Relaxed structures from a DFT study of these cases:
- a 2-atom Au cluster on Ti(0001)
- a single Au adatom on Ti(0001)
- a 3-atom Au cluster on Ti(0001)
- a 4-atom Au cluster on Ti(0001)
- a 5-atom Au cluster on Ti(0001)
- a 6-atom Au cluster on Ti(0001)

They can include metastable forms and reference structures, such as a clean host or a free molecule. Learned potentials proposed many of the starting structures, and made any amorphous part.

A slab (Au5Ti64, net moment 9.2 μB), relaxed in RPBE with the first 32 atoms held:
69
Lattice="11.8676 0 0 5.9338 10.2777 0 0 0 25.7376" pbc="T T F"
Ti 0 0 2.027
Ti 2.967 0 2.027
Ti 5.934 0 2.027
Ti 8.9 0 2.027
Ti 1.483 2.569 2.027
Ti 4.451 2.569 2.027
Ti 7.418 2.569 2.027
Ti 10.384 2.569 2.027
Ti 2.967 5.139 2.027
Ti 5.934 5.139 2.027
Ti 8.9 5.139 2.027
Ti 11.867 5.139 2.027
Ti 4.451 7.708 2.027
Ti 7.418 7.708 2.027
Ti 10.384 7.708 2.027
Ti 13.351 7.708 2.027
Ti 2.967 1.713 4.37
Ti 5.934 1.713 4.37
Ti 8.9 1.713 4.37
Ti 11.867 1.713 4.37
Ti 4.451 4.282 4.37
Ti 7.418 4.282 4.37
Ti 10.384 4.282 4.37
Ti 13.351 4.282 4.37
Ti 5.934 6.852 4.37
Ti 8.9 6.852 4.37
Ti 11.867 6.852 4.37
Ti 14.835 6.852 4.37
Ti 7.418 9.421 4.37
Ti 10.384 9.421 4.37
Ti 13.351 9.421 4.37
Ti 16.318 9.421 4.37
Ti 8.904 0.042 6.793
Ti 11.864 0.043 6.793
Ti 1.486 2.541 6.816
Ti 7.414 2.542 6.816
Ti 4.449 2.607 6.836
Ti 10.384 2.564 6.829
Ti 8.922 5.099 6.783
Ti 11.848 5.099 6.783
Ti 5.958 5.182 6.832
Ti 14.813 5.183 6.831
Ti 4.451 7.682 6.85
Ti 7.368 7.728 6.824
Ti 13.4 7.727 6.825
Ti 10.385 7.76 6.777
Ti 8.935 10.26 6.82
Ti 11.834 10.26 6.821
Ti 2.976 1.698 9.024
Ti 5.924 1.698 9.023
Ti 8.893 1.729 9.048
Ti 11.875 1.729 9.049
Ti 4.451 4.316 9.011
Ti 7.402 4.251 9.023
Ti 13.368 4.251 9.022
Ti 8.887 6.824 8.967
Ti 11.881 6.824 8.967
Ti 16.318 9.445 8.982
Ti 7.38 9.472 9.019
Ti 13.388 9.472 9.02
Ti 10.384 4.284 9.062
Ti 5.928 6.86 9.107
Ti 14.84 6.86 9.106
Ti 10.384 9.425 9.102
Au 8.776 5.215 11.117
Au 11.994 5.214 11.117
Au 8.745 8.423 11.082
Au 12.022 8.424 11.083
Au 10.385 6.869 12.881

A slab (Au6Ti64, net moment 11.3 μB), relaxed in PBEsol with the first 32 atoms held:
70
Lattice="11.6044 0 0 5.8022 10.0497 0 0 0 25.1666" pbc="T T F"
Ti 0 0 1.982
Ti 2.901 0 1.982
Ti 5.802 0 1.982
Ti 8.703 0 1.982
Ti 1.45 2.512 1.982
Ti 4.352 2.512 1.982
Ti 7.253 2.512 1.982
Ti 10.154 2.512 1.982
Ti 2.901 5.025 1.982
Ti 5.802 5.025 1.982
Ti 8.703 5.025 1.982
Ti 11.604 5.025 1.982
Ti 4.352 7.537 1.982
Ti 7.253 7.537 1.982
Ti 10.154 7.537 1.982
Ti 13.055 7.537 1.982
Ti 2.901 1.675 4.273
Ti 5.802 1.675 4.273
Ti 8.703 1.675 4.273
Ti 11.604 1.675 4.273
Ti 4.352 4.187 4.273
Ti 7.253 4.187 4.273
Ti 10.154 4.187 4.273
Ti 13.055 4.187 4.273
Ti 5.802 6.7 4.273
Ti 8.703 6.7 4.273
Ti 11.604 6.7 4.273
Ti 14.506 6.7 4.273
Ti 7.253 9.212 4.273
Ti 10.154 9.212 4.273
Ti 13.055 9.212 4.273
Ti 15.956 9.212 4.273
Ti 5.918 0.035 6.566
Ti 2.861 0.065 6.631
Ti 7.269 2.558 6.647
Ti 2.915 5.038 6.591
Ti 5.79 4.99 6.58
Ti 8.675 5.043 6.602
Ti 7.275 7.543 6.641
Ti 12.912 7.603 6.64
Ti 15.964 7.571 6.646
Ti 14.49 9.957 6.631
Ti 17.339 10.047 6.63
Ti 4.362 2.423 6.661
Ti 10.209 2.539 6.666
Ti 11.672 5.063 6.669
Ti 10.093 7.467 6.668
Ti 1.523 2.535 6.777
Ti 14.369 6.758 8.73
Ti 10.26 9.272 8.677
Ti 5.867 1.601 8.827
Ti 8.748 1.6 8.78
Ti 4.276 4.146 8.759
Ti 7.208 4.233 8.816
Ti 10.143 4.246 8.801
Ti 5.768 6.636 8.785
Ti 7.272 9.267 8.793
Ti 11.638 1.633 8.873
Ti 13.118 4.283 8.885
Ti 8.651 6.662 8.887
Ti 11.545 6.723 8.916
Ti 13.047 9.222 8.893
Ti 15.94 9.228 8.883
Ti 2.991 1.633 8.979
Au 4.161 5.879 10.741
Au 8.873 8.546 10.734
Au 5.733 3.331 10.804
Au 8.644 3.25 10.802
Au 11.543 3.383 10.807
Au 5.897 8.261 10.818

A slab (Au6Ti64, net moment 11.2 μB), relaxed in PBEsol with the first 32 atoms held:
70
Lattice="11.6044 0 0 5.8022 10.0497 0 0 0 25.1666" pbc="T T F"
Ti 0 0 1.982
Ti 2.901 0 1.982
Ti 5.802 0 1.982
Ti 8.703 0 1.982
Ti 1.45 2.512 1.982
Ti 4.352 2.512 1.982
Ti 7.253 2.512 1.982
Ti 10.154 2.512 1.982
Ti 2.901 5.025 1.982
Ti 5.802 5.025 1.982
Ti 8.703 5.025 1.982
Ti 11.604 5.025 1.982
Ti 4.352 7.537 1.982
Ti 7.253 7.537 1.982
Ti 10.154 7.537 1.982
Ti 13.055 7.537 1.982
Ti 2.901 1.675 4.273
Ti 5.802 1.675 4.273
Ti 8.703 1.675 4.273
Ti 11.604 1.675 4.273
Ti 4.352 4.187 4.273
Ti 7.253 4.187 4.273
Ti 10.154 4.187 4.273
Ti 13.055 4.187 4.273
Ti 5.802 6.7 4.273
Ti 8.703 6.7 4.273
Ti 11.604 6.7 4.273
Ti 14.506 6.7 4.273
Ti 7.253 9.212 4.273
Ti 10.154 9.212 4.273
Ti 13.055 9.212 4.273
Ti 15.956 9.212 4.273
Ti 4.31 2.415 6.547
Ti 2.788 0.061 6.613
Ti 10.159 2.516 6.604
Ti 1.511 2.59 6.613
Ti 7.223 2.608 6.623
Ti 5.87 5.041 6.636
Ti 14.414 5.083 6.636
Ti 10.148 7.425 6.626
Ti 13.035 7.569 6.644
Ti 11.693 10.045 6.581
Ti 11.619 4.941 6.65
Ti 4.346 7.486 6.673
Ti 7.346 7.591 6.679
Ti 14.5 10.036 6.657
Ti 17.37 10.007 6.679
Ti 8.667 5.028 6.762
Ti 5.766 1.671 8.735
Ti 4.333 4.167 8.663
Ti 10.113 9.2 8.657
Ti 2.887 1.706 8.848
Ti 8.689 1.74 8.764
Ti 11.672 1.726 8.759
Ti 10.169 4.142 8.85
Ti 11.606 6.61 8.803
Ti 5.86 6.73 8.816
Ti 13.088 4.195 8.912
Ti 8.725 6.73 8.938
Ti 14.467 6.727 8.882
Ti 13.068 9.197 8.877
Ti 15.923 9.172 8.871
Ti 7.198 9.253 8.92
Ti 7.196 4.189 8.972
Au 10.156 0.961 10.742
Au 4.442 5.629 10.73
Au 11.377 8.386 10.743
Au 7.148 1.005 10.822
Au 4.528 2.629 10.825
Au 8.937 10.012 10.82

A slab (Au6Ti64, net moment 11.3 μB), relaxed in PBEsol with the first 32 atoms held:
70
Lattice="11.6044 0 0 5.8022 10.0497 0 0 0 25.1666" pbc="T T F"
Ti 0 0 1.982
Ti 2.901 0 1.982
Ti 5.802 0 1.982
Ti 8.703 0 1.982
Ti 1.45 2.512 1.982
Ti 4.352 2.512 1.982
Ti 7.253 2.512 1.982
Ti 10.154 2.512 1.982
Ti 2.901 5.025 1.982
Ti 5.802 5.025 1.982
Ti 8.703 5.025 1.982
Ti 11.604 5.025 1.982
Ti 4.352 7.537 1.982
Ti 7.253 7.537 1.982
Ti 10.154 7.537 1.982
Ti 13.055 7.537 1.982
Ti 2.901 1.675 4.273
Ti 5.802 1.675 4.273
Ti 8.703 1.675 4.273
Ti 11.604 1.675 4.273
Ti 4.352 4.187 4.273
Ti 7.253 4.187 4.273
Ti 10.154 4.187 4.273
Ti 13.055 4.187 4.273
Ti 5.802 6.7 4.273
Ti 8.703 6.7 4.273
Ti 11.604 6.7 4.273
Ti 14.506 6.7 4.273
Ti 7.253 9.212 4.273
Ti 10.154 9.212 4.273
Ti 13.055 9.212 4.273
Ti 15.956 9.212 4.273
Ti 5.683 0.024 6.612
Ti 4.41 2.574 6.617
Ti 2.941 5.007 6.604
Ti 8.682 4.997 6.615
Ti 11.619 5.125 6.582
Ti 13.001 7.533 6.615
Ti 8.705 9.915 6.566
Ti 14.491 10.004 6.647
Ti 0.13 0.142 6.691
Ti 7.274 2.417 6.704
Ti 10.139 2.426 6.742
Ti 12.968 2.633 6.655
Ti 5.746 5.032 6.662
Ti 7.221 7.518 6.68
Ti 10.18 7.51 6.665
Ti 4.423 7.57 6.654
Ti 2.843 1.543 8.618
Ti 10.239 4.241 8.745
Ti 12.947 9.271 8.749
Ti 7.258 4.157 8.798
Ti 13.017 4.34 8.8
Ti 8.712 6.634 8.812
Ti 14.486 6.796 8.755
Ti 7.274 9.197 8.839
Ti 10.087 9.173 8.829
Ti 16.061 9.332 8.771
Ti 5.74 1.62 8.863
Ti 8.731 1.569 8.937
Ti 4.253 4.128 8.891
Ti 5.801 6.659 8.899
Ti 11.609 6.751 8.882
Ti 11.722 1.786 9.037
Au 2.42 2.939 10.73
Au 14.536 8.57 10.704
Au 8.816 3.462 10.772
Au 5.841 3.358 10.866
Au 4.149 5.908 10.865
Au 3.943 3.933 12.719

A slab (Au6Ti64, net moment 11.6 μB), relaxed in PBEsol with the first 32 atoms held:
70
Lattice="11.6044 0 0 5.8022 10.0497 0 0 0 25.1666" pbc="T T F"
Ti 0 0 1.982
Ti 2.901 0 1.982
Ti 5.802 0 1.982
Ti 8.703 0 1.982
Ti 1.45 2.512 1.982
Ti 4.352 2.512 1.982
Ti 7.253 2.512 1.982
Ti 10.154 2.512 1.982
Ti 2.901 5.025 1.982
Ti 5.802 5.025 1.982
Ti 8.703 5.025 1.982
Ti 11.604 5.025 1.982
Ti 4.352 7.537 1.982
Ti 7.253 7.537 1.982
Ti 10.154 7.537 1.982
Ti 13.055 7.537 1.982
Ti 2.901 1.675 4.273
Ti 5.802 1.675 4.273
Ti 8.703 1.675 4.273
Ti 11.604 1.675 4.273
Ti 4.352 4.187 4.273
Ti 7.253 4.187 4.273
Ti 10.154 4.187 4.273
Ti 13.055 4.187 4.273
Ti 5.802 6.7 4.273
Ti 8.703 6.7 4.273
Ti 11.604 6.7 4.273
Ti 14.506 6.7 4.273
Ti 7.253 9.212 4.273
Ti 10.154 9.212 4.273
Ti 13.055 9.212 4.273
Ti 15.956 9.212 4.273
Ti 8.811 0.002 6.561
Ti 2.823 0.07 6.65
Ti 5.793 0.052 6.643
Ti 1.547 2.554 6.632
Ti 10.113 2.601 6.566
Ti 5.765 5.032 6.596
Ti 11.575 4.979 6.62
Ti 2.937 5.072 6.636
Ti 13.051 7.444 6.639
Ti 5.803 9.909 6.591
Ti 7.185 2.48 6.661
Ti 8.741 5.034 6.664
Ti 7.297 7.473 6.686
Ti 15.886 7.522 6.669
Ti 10.143 7.566 6.717
Ti 4.357 2.459 6.759
Ti 11.605 1.613 8.638
Ti 8.721 1.65 8.734
Ti 13.105 9.205 8.694
Ti 4.362 4.224 8.807
Ti 7.193 4.239 8.758
Ti 13.097 4.244 8.792
Ti 5.779 6.687 8.8
Ti 11.587 6.652 8.848
Ti 7.274 9.146 8.837
Ti 15.955 9.187 8.844
Ti 10.117 9.29 8.81
Ti 2.851 1.67 8.95
Ti 10.165 4.2 8.875
Ti 8.724 6.657 8.928
Ti 14.477 6.705 8.915
Ti 5.832 1.653 8.975
Au 11.76 3.091 10.745
Au 11.732 8.517 10.731
Au 8.502 0.092 10.845
Au 11.658 0.137 10.807
Au 8.546 3.218 10.772
Au 10.086 1.694 12.49

A slab (Au6Ti64, net moment 9.9 μB), relaxed in r2SCAN+rVV10 with the first 32 atoms held:
70
Lattice="11.712 0 0 5.856 10.1429 0 0 0 25.4" pbc="T T F"
Ti 0 0 2
Ti 2.928 0 2
Ti 5.856 0 2
Ti 8.784 0 2
Ti 1.464 2.535 2
Ti 4.392 2.535 2
Ti 7.32 2.535 2
Ti 10.248 2.535 2
Ti 2.928 5.072 2
Ti 5.856 5.072 2
Ti 8.784 5.072 2
Ti 11.712 5.072 2
Ti 4.392 7.607 2
Ti 7.32 7.607 2
Ti 10.248 7.607 2
Ti 13.176 7.607 2
Ti 2.928 1.691 4.313
Ti 5.856 1.691 4.313
Ti 8.784 1.691 4.313
Ti 11.712 1.691 4.313
Ti 4.392 4.226 4.313
Ti 7.32 4.226 4.313
Ti 10.248 4.226 4.313
Ti 13.176 4.226 4.313
Ti 5.856 6.762 4.313
Ti 8.784 6.762 4.313
Ti 11.712 6.762 4.313
Ti 14.64 6.762 4.313
Ti 7.32 9.297 4.313
Ti 10.248 9.297 4.313
Ti 13.176 9.297 4.313
Ti 16.104 9.297 4.313
Ti 5.826 5.062 6.708
Ti 8.786 5.093 6.716
Ti 11.744 5.066 6.743
Ti 14.65 5.13 6.744
Ti 5.85 10.111 6.738
Ti 11.717 10.125 6.694
Ti 2.945 0.042 6.777
Ti 8.767 0.033 6.754
Ti 4.376 2.547 6.762
Ti 7.337 2.544 6.777
Ti 10.235 2.525 6.793
Ti 13.182 2.562 6.814
Ti 7.361 7.611 6.765
Ti 10.212 7.607 6.791
Ti 13.157 7.634 6.756
Ti 16.081 7.642 6.775
Ti 5.845 1.618 8.917
Ti 4.342 4.214 8.941
Ti 7.291 4.272 8.915
Ti 10.272 4.27 8.913
Ti 5.85 6.761 8.929
Ti 7.341 9.337 8.945
Ti 10.313 9.316 8.946
Ti 13.161 9.325 8.925
Ti 11.729 1.634 8.973
Ti 8.768 1.686 9.047
Ti 13.245 4.281 8.985
Ti 8.786 6.704 9.019
Ti 11.717 6.76 8.97
Ti 14.592 6.825 8.986
Ti 16.046 9.354 8.967
Ti 2.949 1.696 9.051
Au 5.877 3.338 10.932
Au 11.693 3.386 10.931
Au 8.776 3.559 10.99
Au 4.389 5.907 10.97
Au 5.845 8.467 10.959
Au 8.812 8.496 10.959

A slab (Au6Ti64, net moment 15.1 μB), relaxed in RPBE with the first 32 atoms held:
70
Lattice="11.8676 0 0 5.9338 10.2777 0 0 0 25.7376" pbc="T T F"
Ti 0 0 2.027
Ti 2.967 0 2.027
Ti 5.934 0 2.027
Ti 8.9 0 2.027
Ti 1.483 2.569 2.027
Ti 4.451 2.569 2.027
Ti 7.418 2.569 2.027
Ti 10.384 2.569 2.027
Ti 2.967 5.139 2.027
Ti 5.934 5.139 2.027
Ti 8.9 5.139 2.027
Ti 11.867 5.139 2.027
Ti 4.451 7.708 2.027
Ti 7.418 7.708 2.027
Ti 10.384 7.708 2.027
Ti 13.351 7.708 2.027
Ti 2.967 1.713 4.37
Ti 5.934 1.713 4.37
Ti 8.9 1.713 4.37
Ti 11.867 1.713 4.37
Ti 4.451 4.282 4.37
Ti 7.418 4.282 4.37
Ti 10.384 4.282 4.37
Ti 13.351 4.282 4.37
Ti 5.934 6.852 4.37
Ti 8.9 6.852 4.37
Ti 11.867 6.852 4.37
Ti 14.835 6.852 4.37
Ti 7.418 9.421 4.37
Ti 10.384 9.421 4.37
Ti 13.351 9.421 4.37
Ti 16.318 9.421 4.37
Ti 5.99 0.009 6.73
Ti 2.949 0.045 6.818
Ti 4.44 2.539 6.815
Ti 7.42 2.604 6.831
Ti 5.94 5.143 6.791
Ti 8.906 5.108 6.777
Ti 11.886 5.157 6.83
Ti 14.844 5.162 6.758
Ti 4.462 7.726 6.834
Ti 7.421 7.716 6.842
Ti 10.344 7.685 6.833
Ti 13.266 7.751 6.793
Ti 14.806 10.237 6.777
Ti 5.927 10.267 6.804
Ti 1.515 2.589 6.91
Ti 10.425 2.56 6.861
Ti 10.459 9.467 8.94
Ti 5.939 1.64 9.002
Ti 8.905 1.659 9.022
Ti 4.395 4.274 8.981
Ti 10.405 4.304 9.047
Ti 14.724 6.904 8.959
Ti 13.328 9.445 9.017
Ti 16.283 9.486 9.027
Ti 3.026 1.698 9.131
Ti 11.91 1.657 9.09
Ti 7.385 4.321 9.05
Ti 13.409 4.373 9.053
Ti 5.904 6.826 9.077
Ti 8.879 6.775 9.053
Ti 11.84 6.866 9.076
Ti 7.451 9.454 9.052
Au 9.121 8.565 11.042
Au 5.828 3.336 11.073
Au 8.873 3.38 11.11
Au 11.948 3.446 11.097
Au 4.186 5.984 11.063
Au 5.88 8.639 11.104

A slab (Au6Ti64, net moment 8.6 μB), relaxed in r2SCAN+rVV10 with the first 32 atoms held:
70
Lattice="11.712 0 0 5.856 10.1429 0 0 0 25.4" pbc="T T F"
Ti 0 0 2
Ti 2.928 0 2
Ti 5.856 0 2
Ti 8.784 0 2
Ti 1.464 2.535 2
Ti 4.392 2.535 2
Ti 7.32 2.535 2
Ti 10.248 2.535 2
Ti 2.928 5.072 2
Ti 5.856 5.072 2
Ti 8.784 5.072 2
Ti 11.712 5.072 2
Ti 4.392 7.607 2
Ti 7.32 7.607 2
Ti 10.248 7.607 2
Ti 13.176 7.607 2
Ti 2.928 1.691 4.313
Ti 5.856 1.691 4.313
Ti 8.784 1.691 4.313
Ti 11.712 1.691 4.313
Ti 4.392 4.226 4.313
Ti 7.32 4.226 4.313
Ti 10.248 4.226 4.313
Ti 13.176 4.226 4.313
Ti 5.856 6.762 4.313
Ti 8.784 6.762 4.313
Ti 11.712 6.762 4.313
Ti 14.64 6.762 4.313
Ti 7.32 9.297 4.313
Ti 10.248 9.297 4.313
Ti 13.176 9.297 4.313
Ti 16.104 9.297 4.313
Ti 10.249 2.61 6.684
Ti 5.846 5.094 6.748
Ti 13.152 7.538 6.746
Ti 5.839 10.079 6.739
Ti 14.711 10.117 6.668
Ti 2.858 0.003 6.771
Ti 5.856 0.044 6.77
Ti 4.423 2.471 6.848
Ti 7.264 2.525 6.77
Ti 1.521 2.566 6.756
Ti 8.785 5.033 6.769
Ti 11.68 5.045 6.787
Ti 2.933 5.078 6.77
Ti 7.31 7.599 6.785
Ti 10.276 7.624 6.776
Ti 16.062 7.591 6.761
Ti 8.827 1.656 8.828
Ti 11.7 1.679 8.844
Ti 13.248 9.28 8.842
Ti 8.783 6.746 8.948
Ti 2.889 1.662 9.037
Ti 4.386 4.209 8.953
Ti 7.266 4.248 8.956
Ti 10.22 4.242 9.036
Ti 13.179 4.252 8.99
Ti 11.692 6.734 9.017
Ti 5.818 6.771 8.959
Ti 14.623 6.762 9.004
Ti 16.1 9.247 8.997
Ti 7.293 9.284 9.031
Ti 10.211 9.337 8.952
Ti 5.941 1.661 9.169
Au 8.585 3.12 10.941
Au 11.865 8.646 10.906
Au 8.589 0.132 10.984
Au 11.683 0.19 10.997
Au 11.758 3.188 10.971
Au 10.152 1.718 12.755

A slab (Au6Ti64, net moment 12.1 μB), relaxed in RPBE with the first 32 atoms held:
70
Lattice="11.8676 0 0 5.9338 10.2777 0 0 0 25.7376" pbc="T T F"
Ti 0 0 2.027
Ti 2.967 0 2.027
Ti 5.934 0 2.027
Ti 8.9 0 2.027
Ti 1.483 2.569 2.027
Ti 4.451 2.569 2.027
Ti 7.418 2.569 2.027
Ti 10.384 2.569 2.027
Ti 2.967 5.139 2.027
Ti 5.934 5.139 2.027
Ti 8.9 5.139 2.027
Ti 11.867 5.139 2.027
Ti 4.451 7.708 2.027
Ti 7.418 7.708 2.027
Ti 10.384 7.708 2.027
Ti 13.351 7.708 2.027
Ti 2.967 1.713 4.37
Ti 5.934 1.713 4.37
Ti 8.9 1.713 4.37
Ti 11.867 1.713 4.37
Ti 4.451 4.282 4.37
Ti 7.418 4.282 4.37
Ti 10.384 4.282 4.37
Ti 13.351 4.282 4.37
Ti 5.934 6.852 4.37
Ti 8.9 6.852 4.37
Ti 11.867 6.852 4.37
Ti 14.835 6.852 4.37
Ti 7.418 9.421 4.37
Ti 10.384 9.421 4.37
Ti 13.351 9.421 4.37
Ti 16.318 9.421 4.37
Ti 5.953 0.035 6.825
Ti 2.935 0.052 6.804
Ti 1.548 2.59 6.821
Ti 7.371 2.576 6.834
Ti 10.367 2.621 6.773
Ti 8.945 5.132 6.834
Ti 11.848 5.094 6.79
Ti 5.931 5.17 6.784
Ti 14.848 5.184 6.793
Ti 7.443 7.671 6.825
Ti 13.358 7.671 6.814
Ti 16.307 7.698 6.84
Ti 5.931 10.209 6.775
Ti 14.883 10.26 6.764
Ti 4.447 2.534 6.856
Ti 10.386 7.737 6.854
Ti 11.878 1.674 8.943
Ti 8.89 1.686 8.982
Ti 4.464 4.307 8.976
Ti 7.385 4.337 9.01
Ti 13.397 4.331 9.01
Ti 11.865 6.794 9.029
Ti 5.948 6.854 9.033
Ti 7.448 9.387 9.018
Ti 13.374 9.406 8.996
Ti 10.357 9.474 9.018
Ti 2.969 1.71 9.111
Ti 5.921 1.72 9.112
Ti 10.405 4.285 9.094
Ti 8.915 6.832 9.072
Ti 14.829 6.856 9.07
Ti 16.322 9.43 9.056
Au 11.869 8.575 11.044
Au 0.121 0.074 11.104
Au 8.781 0.062 11.135
Au 8.769 3.32 11.08
Au 12.047 3.255 11.067
Au 10.387 1.738 12.875
